Relaxed surfaces of ScNHf3 (P3m1)

Miller indices refer to the conventional cell with roughly a = 3.2 Å, c = 10.4 Å. A slab's termination, or an adsorbate's site, needn't be the most stable one. Unless it was free, the lattice is the bulk crystal's, which may come from another functional.

A (0001) slab (6 Hf, 2 N and 2 Sc atoms), relaxed in r2SCAN with the first 5 atoms held:
10
Lattice="3.1997 0 0 -1.5998 2.771 0 0 0 32.8799" pbc="T T F"
Hf 0 0 12.603
Hf 0 1.847 15.054
Sc 0 0 17.826
N 1.6 0.924 19.048
Hf 0 1.847 20.348
Sc 0 0 7.513
N 1.6 0.924 8.702
Hf 0 1.847 10.016
Hf 0 0 22.98
Hf 0 1.847 25.362

A (10-12) slab (18 Hf, 6 N and 6 Sc atoms), relaxed in r2SCAN with the first 10 atoms held:
30
Lattice="3.1997 0 0 0 11.7191 0 0 0 27.7048" pbc="T T F"
Hf 1.6 3.591 12.383
Hf 0 9.566 12.445
N 1.6 7.983 12.644
Hf 1.6 0.558 12.852
Sc 0 6.47 12.88
Hf 0 2.281 14.825
Hf 1.6 8.256 14.887
N 0 6.673 15.086
Sc 1.6 5.16 15.322
Hf 0 10.967 15.293
Hf 0 0.406 7.644
Hf 1.6 6.217 7.682
N 1.6 10.692 7.747
Sc 0 9.108 7.996
Hf 1.6 3.145 8.071
Hf 0 4.932 9.928
Hf 1.6 10.901 10.038
N 0 9.312 10.194
Hf 0 1.886 10.342
Sc 1.6 7.804 10.389
Hf 1.6 0.974 17.344
Hf 0 6.925 17.326
N 1.6 5.372 17.538
Sc 0 3.787 17.718
Hf 1.6 9.608 17.795
Hf 0 11.43 19.592
Hf 1.6 5.609 19.707
N 0 4.063 19.995
Sc 1.6 2.601 20.138
Hf 0 8.285 20.097

A (10-13) slab (18 Hf, 6 N and 6 Sc atoms), relaxed in r2SCAN with the first 10 atoms held:
30
Lattice="3.1997 0 0 1.5998 13.2563 0 0 0 26.932" pbc="T T F"
Sc 1.6 9.774 11.817
N 3.2 11.305 11.864
Hf 1.6 12.898 11.96
Hf 1.6 2.231 12.859
Hf 1.6 5.299 12.957
Sc 3.2 8.037 13.975
N 1.6 9.568 14.022
Hf 3.2 11.16 14.118
Hf 3.2 0.493 15.017
Hf 3.2 3.561 15.115
N 1.6 1.484 7.537
Sc 1.6 13.231 7.591
Hf 3.2 2.988 7.706
Hf 1.6 5.635 8.579
Hf 1.6 8.827 8.699
Sc 3.2 11.462 9.7
N 1.6 13.015 9.715
Hf 1.6 1.368 9.841
Hf 3.2 4.026 10.615
Hf 3.2 7.111 10.698
Sc 1.6 6.212 16.089
N 3.2 7.816 16.202
Hf 1.6 9.381 16.288
Hf 1.6 1.809 17.237
Hf 3.2 11.982 17.242
Sc 3.2 4.571 18.295
N 1.6 6.051 18.398
Hf 3.2 7.619 18.369
Hf 1.6 10.316 19.22
Hf 3.2 0.278 19.257

A (10-14) slab (18 Hf, 6 N and 6 Sc atoms), relaxed in r2SCAN with the first 14 atoms held:
30
Lattice="3.1997 0 0 0 15.1486 0 0 0 26.8233" pbc="T T F"
Hf 0 3.473 11.234
Sc 0 11.088 11.278
N 1.6 12.597 11.542
Hf 0 6.495 11.768
Hf 0 14.159 11.864
Hf 1.6 1.446 13.123
Sc 1.6 9.06 13.166
N 0 10.569 13.431
Hf 1.6 4.468 13.657
Hf 1.6 12.131 13.753
Hf 0 14.567 15.012
Sc 0 7.033 15.055
N 1.6 8.541 15.32
Hf 0 2.44 15.546
Sc 0 0.074 7.56
N 1.6 1.558 7.781
Hf 0 3.005 8.18
Sc 1.6 13.109 9.381
Hf 1.6 5.41 9.456
N 0 14.595 9.629
Hf 1.6 1.027 10.017
Hf 1.6 8.505 9.999
Hf 0 10.078 15.639
Hf 1.6 12.486 16.923
Sc 1.6 5.051 16.959
N 0 6.498 17.282
Hf 1.6 0.376 17.457
Hf 1.6 8.059 17.475
Hf 0 10.585 18.704
Hf 0 13.623 19.156
